Relaxed surfaces of Zr2Rh2In (P4/mbm)

Miller indices refer to the conventional cell with roughly a = 7.3 Å, c = 3.3 Å. A slab's termination, or an adsorbate's site, needn't be the most stable one. Unless it was free, the lattice is the bulk crystal's, which may come from another functional.

A (201) slab (6 In, 12 Rh and 12 Zr atoms), relaxed in RPBE:
30
Lattice="7.6171 0 0 0 10.13 0 0 0 21.3445" pbc="T T F"
Rh 6.449 0.065 7.739
Rh 4.977 5.13 7.739
Zr 4.952 2.317 7.898
Zr 6.474 7.382 7.898
In 0.02 4.287 8.017
In 3.788 9.352 8.017
Zr 1.346 1.286 8.718
Zr 2.462 6.351 8.718
Rh 2.749 3.579 8.777
Rh 1.059 8.644 8.777
Rh 6.613 2.232 9.924
Rh 4.812 7.297 9.924
Zr 5.095 4.544 10.253
Zr 6.33 9.609 10.253
In 3.809 1.539 10.672
In 0 6.604 10.672
Zr 1.287 3.598 11.092
Zr 2.522 8.663 11.092
Rh 1.004 0.845 11.42
Rh 2.805 5.91 11.42
Zr 6.271 1.791 12.627
Rh 6.558 4.563 12.568
Zr 5.155 6.856 12.627
Rh 4.868 9.628 12.568
In 3.829 3.856 13.328
In 7.597 8.921 13.328
Zr 2.665 0.76 13.446
Zr 1.143 5.825 13.446
Rh 1.168 3.012 13.605
Rh 2.64 8.077 13.605

A (201) slab with C added as an adsorbate (1 C, 6 In, 12 Rh and 12 Zr atoms), relaxed in RPBE with the first 16 atoms held:
31
Lattice="7.6171 0 0 0 10.13 0 0 0 21.3445" pbc="T T F"
Rh 6.449 0.065 6.489
Rh 4.977 5.13 6.489
Zr 4.952 2.317 6.648
Zr 6.474 7.382 6.648
In 0.02 4.287 6.767
In 3.788 9.352 6.767
Zr 1.346 1.286 7.468
Rh 2.749 3.579 7.527
Zr 2.462 6.351 7.468
Rh 1.059 8.644 7.527
Rh 6.613 2.232 8.674
Rh 4.812 7.297 8.674
Zr 5.095 4.544 9.003
Zr 6.33 9.609 9.003
In 3.809 1.539 9.422
In 0 6.604 9.422
Zr 2.615 8.745 9.728
Zr 1.329 3.59 9.863
Rh 1.028 0.842 10.16
Rh 2.754 5.925 10.186
Rh 6.566 4.525 11.252
Rh 4.92 9.643 11.329
Zr 6.249 1.829 11.376
Zr 5.13 6.809 11.521
In 7.56 9.001 12.133
Zr 2.754 0.777 12.211
Rh 2.489 8.14 12.19
In 3.854 3.893 12.251
C 3.237 6.179 12.34
Rh 1.119 2.885 12.379
Zr 1.138 5.622 12.416

A (201) slab with C added as an adsorbate (1 C, 6 In, 12 Rh and 12 Zr atoms), relaxed in RPBE with the first 16 atoms held:
31
Lattice="7.6171 0 0 0 10.13 0 0 0 21.3445" pbc="T T F"
Rh 6.449 0.065 6.489
Rh 4.977 5.13 6.489
Zr 4.952 2.317 6.648
Zr 6.474 7.382 6.648
In 0.02 4.287 6.767
In 3.788 9.352 6.767
Zr 1.346 1.286 7.468
Rh 2.749 3.579 7.527
Zr 2.462 6.351 7.468
Rh 1.059 8.644 7.527
Rh 6.613 2.232 8.674
Rh 4.812 7.297 8.674
Zr 5.095 4.544 9.003
Zr 6.33 9.609 9.003
In 3.809 1.539 9.422
In 0 6.604 9.422
Zr 1.257 3.618 9.808
Zr 2.533 8.619 9.852
Rh 1.042 0.782 10.066
Rh 2.814 5.868 10.148
Rh 6.527 4.563 11.295
Rh 4.802 9.52 11.255
Zr 6.424 1.8 11.414
Zr 5.126 6.79 11.416
C 4.403 1.349 11.956
In 7.55 8.816 11.972
In 3.88 3.748 12.132
Zr 1.131 5.847 12.189
Zr 2.421 0.754 12.307
Rh 1.158 3.148 12.354
Rh 2.64 7.993 12.368
